Relaxed structures: MgRh6Si4

One point defect at a time was put into MgRh6Si4: Rh vacancy (5-fold site); Si-on-Rh antisite (5-fold site). The perfect cell has 33 atoms. Its lattice was held, and the atoms relaxed.

A neutral Rh vacancy (5-fold site) in MgRh6Si4 (P-6m2), 33-atom cell, relaxed in r2SCAN:
32
Lattice="3.4964 -6.056 -3.6421 -6.9929 0 -3.6421 3.4964 6.056 -3.6421" pbc="T T T"
Rh 1.342 -3.196 -7.279
Mg 0.035 0.005 -7.284
Rh 3.486 0.397 -7.271
Rh -2.097 2.838 -7.297
Mg -3.483 6.023 -7.284
Si 3.495 -2.032 -7.242
Rh -3.454 -3.714 -5.56
Rh -2.008 -1.18 -5.559
Si -1.408 -4.87 -5.5
Si 1.382 -4.847 -5.46
Si 0.001 -2.406 -5.497
Rh -4.967 -1.167 -5.49
Si -2.105 1.227 -5.467
Si 2.087 1.225 -5.463
Si 4.935 1.188 -5.463
Rh 0.006 2.348 -5.467
Si 3.479 3.636 -5.464
Rh -1.438 4.867 -5.463
Rh 1.466 4.877 -5.46
Rh 3.515 -3.727 -5.367
Rh 2.024 -1.171 -5.436
Rh 4.986 -1.208 -5.366
Si -4.909 1.202 -5.429
Si -3.479 3.654 -5.426
Rh -1.399 -3.225 -3.718
Si -3.486 -2.01 -3.684
Rh 3.496 0.435 -3.661
Rh 1.371 -3.245 -3.624
Si 3.486 -2.013 -3.642
Mg -0.008 0.005 -3.642
Rh -3.554 0.436 -3.647
Rh 2.093 2.824 -3.566

A neutral Rh vacancy (5-fold site) in MgRh6Si4 (P-6m2), 33-atom cell, relaxed in PBEsol:
32
Lattice="3.4878 -6.041 -3.6279 -6.9755 0 -3.6279 3.4878 6.041 -3.6279" pbc="T T T"
Rh 1.352 -3.2 -7.252
Mg 0.041 0.026 -7.259
Rh -2.094 2.828 -7.265
Si 3.487 -2.024 -7.214
Rh 3.479 0.399 -7.247
Si -1.405 -4.85 -5.493
Rh -3.451 -3.704 -5.538
Si -0.004 -2.401 -5.49
Rh -4.954 -1.165 -5.464
Rh -2.008 -1.18 -5.537
Si 1.388 -4.839 -5.437
Rh 2.019 -1.168 -5.42
Si -4.898 1.204 -5.394
Si -2.091 1.217 -5.447
Si 2.082 1.223 -5.442
Si 4.917 1.188 -5.442
Rh 0.009 2.347 -5.446
Si -3.477 3.642 -5.391
Si 3.47 3.627 -5.442
Rh -1.436 4.857 -5.442
Rh 1.459 4.86 -5.438
Rh 3.505 -3.712 -5.346
Rh 4.97 -1.201 -5.346
Rh -1.396 -3.219 -3.706
Si -3.479 -2.008 -3.67
Rh 1.364 -3.231 -3.614
Si 3.48 -2.009 -3.628
Mg -0.004 0.002 -3.628
Rh -3.529 0.429 -3.632
Rh 3.481 0.434 -3.642
Mg 3.485 5.993 -3.625
Rh 2.09 2.818 -3.55

A neutral Si-on-Rh antisite (5-fold site) in MgRh6Si4 (P-6m2), 33-atom cell, relaxed in r2SCAN:
33
Lattice="3.4964 -6.056 -3.6421 -6.9929 0 -3.6421 3.4964 6.056 -3.6421" pbc="T T T"
Si -1.443 -3.204 -7.284
Rh 1.238 -3.177 -7.264
Mg 0.022 0.059 -7.266
Rh -2.04 2.809 -7.336
Si 3.502 -2.05 -7.231
Rh 3.54 0.362 -7.232
Rh -3.366 -3.72 -5.679
Rh -2.002 -1.227 -5.613
Si -4.966 1.121 -5.558
Si -3.387 3.726 -5.554
Rh 2.027 -1.153 -5.481
Si 5.004 1.149 -5.463
Si -2.06 1.201 -5.481
Si 2.073 1.229 -5.455
Si 3.468 3.646 -5.472
Rh -1.383 4.836 -5.463
Rh 1.468 4.889 -5.504
Si -1.424 -4.986 -5.372
Si 1.427 -4.873 -5.446
Si 0.043 -2.315 -5.368
Rh -4.981 -1.179 -5.445
Rh -0.003 2.34 -5.422
Rh 3.558 -3.709 -5.313
Rh 5.035 -1.281 -5.247
Rh -1.414 -3.259 -3.688
Si -3.467 -2.007 -3.695
Rh 3.501 0.449 -3.668
Rh -3.622 0.517 -3.662
Mg 3.456 6.008 -3.66
Rh 1.362 -3.257 -3.616
Si 3.295 -1.902 -3.642
Mg -0.084 0.048 -3.642
Rh 2.115 2.855 -3.596

A neutral Si-on-Rh antisite (5-fold site) in MgRh6Si4 (P-6m2), 33-atom cell, relaxed in PBEsol:
33
Lattice="3.4878 -6.041 -3.6279 -6.9755 0 -3.6279 3.4878 6.041 -3.6279" pbc="T T T"
Si -1.442 -3.195 -7.256
Rh -2.036 2.8 -7.306
Rh 1.238 -3.171 -7.238
Si 3.494 -2.045 -7.205
Mg 0.021 0.053 -7.237
Rh 3.533 0.363 -7.205
Rh -3.363 -3.705 -5.648
Rh -2.004 -1.223 -5.585
Rh 2.021 -1.15 -5.465
Si -4.951 1.122 -5.539
Si -2.059 1.197 -5.454
Si -3.381 3.716 -5.536
Rh 1.463 4.876 -5.482
Si 1.422 -4.856 -5.429
Rh -4.969 -1.175 -5.419
Si 4.993 1.145 -5.442
Si 2.068 1.224 -5.435
Rh -0.003 2.336 -5.402
Si 3.462 3.638 -5.449
Rh -1.376 4.822 -5.442
Si -1.42 -4.971 -5.348
Rh 3.544 -3.694 -5.299
Si 0.041 -2.314 -5.345
Rh 5.015 -1.276 -5.235
Rh -1.408 -3.251 -3.672
Si -3.457 -2.003 -3.679
Rh 3.495 0.448 -3.656
Rh 1.359 -3.251 -3.6
Si 3.285 -1.897 -3.628
Mg -0.074 0.042 -3.628
Rh -3.61 0.513 -3.646
Rh 2.111 2.845 -3.584
Mg 3.453 5.996 -3.647
